Relaxed surfaces of ThNd6Se8 (Fm-3m)

Miller indices refer to the conventional cell with roughly a = 11.9 Å. A slab's termination, or an adsorbate's site, needn't be the most stable one. Unless it was free, the lattice is the bulk crystal's, which may come from another functional.

A (100) slab (12 Nd, 16 Se and 2 Th atoms), relaxed in r2SCAN with the first 15 atoms held:
30
Lattice="8.4143 0 0 0 8.4143 0 0 0 24.5697" pbc="T T F"
Th 0 0 10.81
Nd 4.207 0 10.81
Se 2.121 2.121 10.81
Se 6.293 2.121 10.81
Nd 0 4.207 10.81
Se 2.121 6.293 10.81
Se 6.293 6.293 10.81
Se 0 0 13.81
Se 4.207 0 13.785
Nd 2.104 2.104 13.785
Nd 6.311 2.104 13.785
Se 0 4.207 13.785
Se 4.207 4.207 13.76
Nd 2.104 6.311 13.785
Nd 6.311 6.311 13.785
Se 4.207 4.207 7.459
Se 0 0 7.607
Se 4.207 0 7.699
Se 0 4.207 7.699
Nd 2.081 2.081 8.007
Nd 6.334 2.081 8.007
Nd 2.081 6.334 8.007
Nd 6.334 6.334 8.007
Nd 4.207 0 16.598
Nd 0 4.207 16.598
Th 4.207 4.207 16.598
Se 2.149 2.149 16.868
Se 6.266 2.149 16.868
Se 2.149 6.266 16.868
Se 6.266 6.266 16.868

A (100) slab (12 Nd, 16 Se and 2 Th atoms), relaxed in r2SCAN with the first 15 atoms held:
30
Lattice="8.4143 0 0 0 8.4143 0 0 0 24.5697" pbc="T T F"
Se 2.149 2.149 6.451
Se 6.266 2.149 6.451
Se 2.149 6.266 6.451
Se 6.266 6.266 6.451
Nd 4.207 0 6.722
Nd 0 4.207 6.722
Th 4.207 4.207 6.722
Se 0 0 9.51
Se 4.207 0 9.535
Nd 2.104 2.104 9.535
Nd 6.311 2.104 9.535
Se 0 4.207 9.535
Nd 2.104 6.311 9.535
Nd 6.311 6.311 9.535
Se 4.207 4.207 9.56
Se 2.155 2.155 12.449
Se 6.259 2.155 12.449
Se 2.155 6.259 12.449
Se 6.259 6.259 12.449
Nd 4.207 0 12.503
Nd 0 4.207 12.503
Th 0 0 12.639
Nd 2.072 2.072 15.267
Nd 6.342 2.072 15.267
Nd 2.072 6.342 15.267
Nd 6.342 6.342 15.267
Se 4.207 0 15.601
Se 0 4.207 15.601
Se 0 0 15.796
Se 4.207 4.207 15.803

A (100) slab with H added as an adsorbate (1 H, 12 Nd, 16 Se and 2 Th atoms), relaxed in r2SCAN with the first 15 atoms held:
31
Lattice="8.4143 0 0 0 8.4143 0 0 0 24.5697" pbc="T T F"
Se 4.207 4.207 6.209
Se 0 0 6.357
Se 4.207 0 6.449
Se 0 4.207 6.449
Nd 2.081 2.081 6.757
Nd 6.334 2.081 6.757
Nd 2.081 6.334 6.757
Nd 6.334 6.334 6.757
Th 0 0 9.56
Nd 4.207 0 9.56
Se 2.121 2.121 9.56
Se 6.293 2.121 9.56
Nd 0 4.207 9.56
Se 2.121 6.293 9.56
Se 6.293 6.293 9.56
Se 4.207 0 12.522
Nd 2.076 2.076 12.476
Nd 6.339 2.076 12.476
Se 0 4.207 12.522
Nd 2.076 6.339 12.476
Nd 6.339 6.339 12.476
Se 0 0 12.613
Se 4.207 4.207 12.621
Nd 4.207 0 15.345
Nd 0 4.207 15.345
Se 2.132 2.132 15.513
Se 6.283 2.132 15.513
Se 2.132 6.283 15.513
Se 6.283 6.283 15.513
Th 4.207 4.207 15.701
H 4.207 4.207 17.811

A (100) slab with H added as an adsorbate (1 H, 12 Nd, 16 Se and 2 Th atoms), relaxed in r2SCAN with the first 15 atoms held:
31
Lattice="8.4143 0 0 0 8.4143 0 0 0 24.5697" pbc="T T F"
Se 4.207 4.207 6.209
Se 0 0 6.357
Se 4.207 0 6.449
Se 0 4.207 6.449
Nd 2.081 2.081 6.757
Nd 6.334 2.081 6.757
Nd 2.081 6.334 6.757
Nd 6.334 6.334 6.757
Th 0 0 9.56
Nd 4.207 0 9.56
Se 2.121 2.121 9.56
Se 6.293 2.121 9.56
Nd 0 4.207 9.56
Se 2.121 6.293 9.56
Se 6.293 6.293 9.56
Nd 2.043 2.062 12.447
Nd 6.371 2.062 12.447
Se 0 4.241 12.489
Nd 2.094 6.365 12.491
Nd 6.32 6.365 12.491
Se 4.207 0.027 12.62
Se 0 8.396 12.612
Se 4.207 4.186 12.694
Nd 0 4.32 15.294
Se 1.914 2.13 15.389
Se 6.5 2.13 15.389
Nd 4.207 0.225 15.551
Th 4.207 3.971 15.593
Se 2.261 6.221 15.595
Se 6.154 6.221 15.595
H 4.207 2.127 16.914

A (100) slab (12 Nd, 16 Se and 2 Th atoms), relaxed in r2SCAN with the first 15 atoms held:
30
Lattice="8.4143 0 0 0 8.4143 0 0 0 24.5697" pbc="T T F"
Se 4.207 4.207 6.209
Se 0 0 6.357
Se 4.207 0 6.449
Se 0 4.207 6.449
Nd 2.081 2.081 6.757
Nd 6.334 2.081 6.757
Nd 2.081 6.334 6.757
Nd 6.334 6.334 6.757
Th 0 0 9.56
Nd 4.207 0 9.56
Se 2.121 2.121 9.56
Se 6.293 2.121 9.56
Nd 0 4.207 9.56
Se 2.121 6.293 9.56
Se 6.293 6.293 9.56
Se 4.207 4.207 12.403
Se 4.207 0 12.484
Nd 2.071 2.071 12.481
Nd 6.343 2.071 12.481
Se 0 4.207 12.484
Nd 2.071 6.343 12.481
Nd 6.343 6.343 12.481
Se 0 0 12.618
Th 4.207 4.207 15.243
Nd 4.207 0 15.29
Nd 0 4.207 15.29
Se 2.155 2.155 15.567
Se 6.259 2.155 15.567
Se 2.155 6.259 15.567
Se 6.259 6.259 15.567
